Relaxed structures: Pm-3m Ti3InN(100) on I4/mmm Bi2O2Te(103)

4 cells of Ti3InN(100) on 2 of Bi2O2Te(103), with [010] along [010]; the film is strained by +4.3% and −4.8% in the plane and +0.7% along its normal. The learned potential PET-MAD placed the film on the substrate, for up to three pairs of terminations. DFT then relaxed up to 6 Å on each side of the interface, with the rest of the substrate held and the rest of the film rigid, and the same atoms of each slab alone.

The interface (32 Bi, 12 In, 12 N, 32 O, 16 Te and 36 Ti atoms), relaxed in r2SCAN+rVV10:
140
Lattice="3.9797 0 0 0 17.4279 0 0 0 50.4" pbc="T T F"
O 1.978 6.606 7.677
O 3.967 15.32 7.677
Bi 1.98 4.42 8.194
Bi 3.97 13.134 8.194
Te 3.973 1.726 8.297
Te 1.983 10.44 8.297
Bi 3.947 7.449 8.451
Bi 1.957 16.163 8.451
O 3.97 5.284 8.98
O 1.98 13.998 8.98
O 1.986 4.036 10.393
O 3.976 12.75 10.393
Bi 1.992 1.733 10.838
Bi 0.002 10.447 10.838
Te 1.998 7.667 11.079
Te 0.008 16.381 11.079
Bi 3.977 4.835 11.332
Bi 1.987 13.549 11.332
O 0.002 2.665 11.841
O 1.991 11.379 11.841
O 1.99 1.242 13.261
O 0 9.956 13.261
Bi 0 7.698 13.869
Bi 1.99 16.412 13.869
Te 1.99 4.917 13.986
Te 0 13.631 13.986
Bi 0 2.137 14.103
Bi 1.99 10.851 14.103
O 1.99 8.593 14.711
O 0 17.307 14.711
O 0 7.23 16.16
O 1.99 15.944 16.16
Bi 0 4.971 16.768
Bi 1.99 13.685 16.768
Te 1.99 2.191 16.885
Te 0 10.905 16.885
Bi 1.99 8.125 17.002
Bi 0 16.839 17.002
O 1.99 5.867 17.61
O 0 14.581 17.61
O 0 4.503 19.06
O 1.99 13.217 19.06
Bi 0 2.245 19.667
Bi 1.99 10.959 19.667
Te 0 8.179 19.785
Te 1.99 16.893 19.785
Bi 1.99 5.399 19.901
Bi 0 14.113 19.901
O 1.99 3.14 20.509
O 0 11.854 20.509
O 0 1.777 21.959
O 1.99 10.491 21.959
Bi 1.99 8.233 22.567
Bi 0 16.947 22.567
Te 0 5.453 22.684
Te 1.99 14.167 22.684
Bi 1.99 2.672 22.801
Bi 0 11.386 22.801
O 1.99 0.414 23.408
O 0 9.128 23.408
O 1.963 7.788 24.842
O 0.011 16.494 24.871
Bi 1.925 5.593 25.346
Bi 0.027 14.317 25.473
Bi 1.986 0.163 25.646
Te 3.967 2.534 25.643
Bi 3.967 8.899 25.623
Te 1.985 11.233 25.654
O 3.903 6.294 26.301
O 2.026 15.028 26.354
O 1.893 4.951 27.468
O 0.042 13.848 27.615
Bi 3.865 5.325 28.263
Bi 2.021 14.232 28.453
Bi 1.606 17.18 29.259
Bi 1.069 7.946 29.538
Te 1.326 2.889 30.096
Te 0.918 11.231 30.083
O 2.046 6.098 30.471
O 0.275 14.637 30.695
Ti 3.645 16.294 31.252
Ti 3.073 7.095 31.82
Ti 1.335 5.015 31.932
Ti 0.823 13.425 31.945
Ti 1.395 0.807 31.951
Ti 3.295 2.878 32.058
Ti 1.048 9.19 32.058
Ti 2.957 11.205 32.061
N 3.377 0.735 32.22
N 3.376 4.968 32.361
N 3.039 9.103 32.367
N 2.799 13.103 32.43
In 1.133 15.77 34.056
Ti 3.204 0.475 34.236
In 1.143 7.03 34.223
Ti 3.05 13.661 34.245
In 1.23 2.716 34.253
Ti 3.171 4.91 34.332
In 1.054 11.339 34.288
Ti 3.084 9.174 34.356
Ti 1.15 0.471 36.345
Ti 1.115 13.577 36.343
Ti 3.111 15.744 36.33
N 3.143 0.471 36.366
Ti 3.16 2.646 36.361
Ti 1.159 4.842 36.4
N 3.155 4.83 36.415
Ti 3.118 7.012 36.386
Ti 1.112 9.186 36.413
N 3.101 9.194 36.424
Ti 3.087 11.389 36.376
N 3.104 13.572 36.38
Ti 3.12 0.477 38.479
In 1.129 2.657 38.483
Ti 3.12 4.834 38.479
In 1.129 7.014 38.483
Ti 3.12 9.191 38.479
In 1.129 11.371 38.483
Ti 3.12 13.548 38.479
In 1.129 15.728 38.483
N 3.11 0.479 40.529
N 3.11 4.837 40.529
N 3.11 9.194 40.529
N 3.11 13.55 40.529
Ti 1.121 0.475 40.622
Ti 3.12 2.657 40.637
Ti 1.121 4.832 40.622
Ti 3.12 7.014 40.637
Ti 1.121 9.189 40.622
Ti 3.12 11.371 40.637
Ti 1.121 13.546 40.622
Ti 3.12 15.728 40.637
Ti 3.118 0.482 42.584
Ti 3.118 4.839 42.584
Ti 3.118 9.196 42.584
Ti 3.118 13.553 42.584
In 1.126 2.657 42.779
In 1.126 7.013 42.779
In 1.126 11.37 42.779
In 1.126 15.727 42.779

The strained slab of Pm-3m Ti3InN(100) alone (12 In, 12 N and 36 Ti atoms), relaxed in r2SCAN+rVV10:
60
Lattice="3.9797 0 0 0 17.4279 0 0 0 24" pbc="T T F"
N 3.086 0.442 6.64
N 3.086 4.799 6.64
N 3.086 9.156 6.64
N 3.086 13.513 6.64
Ti 1.096 0.442 6.888
Ti 3.086 2.621 6.886
Ti 1.096 4.799 6.888
Ti 3.086 6.977 6.886
Ti 1.096 9.156 6.888
Ti 3.086 11.335 6.886
Ti 1.096 13.513 6.888
Ti 3.086 15.691 6.886
Ti 3.087 0.442 8.878
In 1.097 2.62 8.88
Ti 3.087 4.799 8.878
In 1.097 6.978 8.88
Ti 3.087 9.156 8.878
In 1.097 11.335 8.88
Ti 3.087 13.513 8.878
In 1.097 15.692 8.88
Ti 1.096 0.442 10.966
N 3.086 0.442 10.97
Ti 3.087 2.62 10.982
Ti 1.096 4.799 10.966
N 3.086 4.799 10.97
Ti 3.087 6.978 10.982
Ti 1.096 9.156 10.966
N 3.086 9.156 10.97
Ti 3.087 11.335 10.982
Ti 1.096 13.513 10.966
N 3.086 13.513 10.97
Ti 3.087 15.691 10.982
Ti 3.087 0.442 13.063
In 1.097 2.622 13.067
Ti 3.087 4.799 13.063
In 1.097 6.979 13.067
Ti 3.087 9.156 13.063
In 1.097 11.336 13.067
Ti 3.087 13.513 13.063
In 1.097 15.693 13.067
N 3.077 0.445 15.113
N 3.077 4.802 15.113
N 3.077 9.159 15.113
N 3.077 13.516 15.113
Ti 1.089 0.44 15.206
Ti 3.088 2.622 15.222
Ti 1.089 4.797 15.206
Ti 3.088 6.979 15.222
Ti 1.089 9.154 15.206
Ti 3.088 11.336 15.222
Ti 1.089 13.511 15.206
Ti 3.088 15.693 15.222
Ti 3.085 0.447 17.168
Ti 3.085 4.804 17.168
Ti 3.085 9.161 17.168
Ti 3.085 13.518 17.168
In 1.093 2.622 17.363
In 1.093 6.979 17.363
In 1.093 11.336 17.363
In 1.093 15.693 17.363

The interface (32 Bi, 12 In, 12 N, 32 O, 16 Te and 36 Ti atoms), relaxed in r2SCAN+rVV10:
140
Lattice="3.9797 0 0 0 17.4279 0 0 0 48" pbc="T T F"
O 1.978 6.606 6.778
O 3.967 15.32 6.778
Bi 1.98 4.42 7.295
Bi 3.97 13.134 7.295
Te 3.973 1.726 7.399
Te 1.983 10.44 7.399
Bi 3.947 7.449 7.552
Bi 1.957 16.163 7.552
O 3.97 5.284 8.081
O 1.98 13.998 8.081
O 1.986 4.036 9.494
O 3.976 12.75 9.494
Bi 1.992 1.733 9.939
Bi 0.002 10.447 9.939
Te 1.998 7.667 10.18
Te 0.008 16.381 10.18
Bi 3.977 4.835 10.433
Bi 1.987 13.549 10.433
O 0.002 2.665 10.942
O 1.991 11.379 10.942
O 1.99 1.242 12.362
O 0 9.956 12.362
Bi 0 7.698 12.97
Bi 1.99 16.412 12.97
Te 1.99 4.917 13.087
Te 0 13.631 13.087
Bi 0 2.137 13.204
Bi 1.99 10.851 13.204
O 1.99 8.593 13.812
O 0 17.307 13.812
O 0 7.23 15.262
O 1.99 15.944 15.262
Bi 0 4.971 15.869
Bi 1.99 13.685 15.869
Te 1.99 2.191 15.986
Te 0 10.905 15.986
Bi 1.99 8.125 16.103
Bi 0 16.839 16.103
O 1.99 5.867 16.711
O 0 14.581 16.711
O 0 4.503 18.161
O 1.99 13.217 18.161
Bi 0 2.245 18.768
Bi 1.99 10.959 18.768
Te 0 8.179 18.886
Te 1.99 16.893 18.886
Bi 1.99 5.399 19.003
Bi 0 14.113 19.003
O 1.99 3.14 19.61
O 0 11.854 19.61
O 0 1.777 21.06
O 1.99 10.491 21.06
Bi 1.99 8.233 21.668
Bi 0 16.947 21.668
Te 0 5.453 21.785
Te 1.99 14.167 21.785
Bi 1.99 2.672 21.902
Bi 0 11.386 21.902
O 1.99 0.414 22.509
O 0 9.128 22.509
O 2.015 7.82 23.962
O 3.952 16.534 23.962
Bi 2.107 5.504 24.595
Bi 3.863 14.218 24.596
Bi 1.936 0.008 24.722
Te 0.019 2.709 24.728
Bi 0.051 8.721 24.722
Te 1.97 11.423 24.729
O 0.069 6.449 25.338
O 1.922 15.164 25.338
O 2.151 5.164 26.854
O 3.82 13.877 26.855
Bi 0.144 5.952 27.628
Bi 1.848 14.666 27.629
Bi 2.172 2.607 27.83
Bi 3.799 11.32 27.831
Te 0.398 0.163 27.903
Te 1.594 8.876 27.903
O 0.529 3.951 28.718
O 1.463 12.665 28.718
Ti 0.934 4.16 30.581
Ti 1.061 12.874 30.581
In 2.934 1.974 30.67
In 2.964 6.361 30.657
Ti 1.041 8.487 30.654
In 3.04 10.688 30.67
In 3.01 15.075 30.657
Ti 0.954 17.201 30.654
Ti 0.941 2.011 32.743
N 0.954 4.193 32.706
Ti 2.947 4.173 32.719
N 1.042 8.539 32.717
Ti 3.029 8.542 32.733
Ti 1.053 10.725 32.743
N 1.042 12.907 32.706
Ti 3.028 12.887 32.719
N 0.952 17.253 32.717
Ti 2.946 17.256 32.733
Ti 0.993 6.357 32.77
Ti 1.001 15.071 32.77
In 2.964 2.011 34.832
Ti 0.98 4.181 34.823
In 2.985 6.365 34.838
Ti 1.012 8.552 34.822
In 3.011 10.725 34.832
Ti 1.015 12.895 34.823
In 2.989 15.079 34.838
Ti 0.983 17.266 34.822
Ti 1.002 2.018 36.937
N 0.99 4.197 36.913
Ti 2.98 4.191 36.939
Ti 1.002 6.375 36.937
Ti 2.98 8.548 36.939
N 0.99 8.554 36.913
Ti 1.002 10.732 36.937
N 0.99 12.911 36.913
Ti 2.98 12.905 36.939
Ti 1.002 15.089 36.937
N 0.99 17.268 36.913
Ti 2.98 17.262 36.939
In 2.989 2.016 39.012
Ti 0.997 4.194 39.029
In 2.989 6.373 39.012
Ti 0.997 8.551 39.029
In 2.989 10.73 39.012
Ti 0.997 12.908 39.029
In 2.989 15.087 39.012
Ti 0.997 17.265 39.029
Ti 0.999 2.011 41.037
Ti 2.987 4.192 40.997
Ti 0.999 6.368 41.037
Ti 2.987 8.549 40.997
Ti 0.999 10.725 41.037
Ti 2.987 12.906 40.997
Ti 0.999 15.082 41.037
Ti 2.987 17.263 40.997
N 0.999 4.19 41.269
N 0.999 8.547 41.269
N 0.999 12.904 41.269
N 0.999 17.261 41.269

The strained slab of Pm-3m Ti3InN(100) alone (12 In, 12 N and 36 Ti atoms), relaxed in r2SCAN+rVV10:
60
Lattice="3.9797 0 0 0 17.4279 0 0 0 24" pbc="T T F"
In 2.989 2.008 6.654
In 2.989 6.365 6.654
In 2.989 10.722 6.654
In 2.989 15.079 6.654
Ti 0.999 4.186 6.798
Ti 0.999 8.543 6.798
Ti 0.999 12.9 6.798
Ti 0.999 17.257 6.799
N 0.999 4.187 8.829
Ti 2.989 4.186 8.839
N 0.999 8.543 8.829
Ti 2.989 8.543 8.839
N 0.999 12.901 8.829
Ti 2.989 12.9 8.839
N 0.999 17.258 8.829
Ti 2.989 17.257 8.839
Ti 0.999 2.008 8.859
Ti 0.999 6.365 8.859
Ti 0.999 10.722 8.859
Ti 0.999 15.079 8.859
In 2.989 2.008 10.933
Ti 0.999 4.187 10.92
In 2.989 6.365 10.933
Ti 0.999 8.544 10.92
In 2.989 10.722 10.933
Ti 0.999 12.901 10.92
In 2.989 15.079 10.933
Ti 0.999 17.258 10.92
Ti 1.004 2.011 13.03
N 0.992 4.19 13.006
Ti 2.982 4.184 13.032
Ti 1.004 6.368 13.03
N 0.992 8.547 13.006
Ti 2.982 8.541 13.032
Ti 1.004 10.725 13.03
N 0.992 12.904 13.006
Ti 2.982 12.898 13.032
Ti 1.004 15.082 13.03
N 0.992 17.261 13.006
Ti 2.982 17.255 13.032
In 2.991 2.008 15.105
Ti 0.999 4.186 15.122
In 2.991 6.365 15.105
Ti 0.999 8.543 15.122
In 2.991 10.722 15.105
Ti 0.999 12.9 15.122
In 2.991 15.079 15.105
Ti 0.999 17.257 15.122
Ti 1.001 2.004 17.13
Ti 2.989 4.184 17.09
Ti 1.001 6.361 17.13
Ti 2.989 8.541 17.09
Ti 1.001 10.718 17.13
Ti 2.989 12.898 17.09
Ti 1.001 15.075 17.13
Ti 2.989 17.255 17.09
N 1.001 4.183 17.362
N 1.001 8.54 17.362
N 1.001 12.896 17.362
N 1.001 17.253 17.362
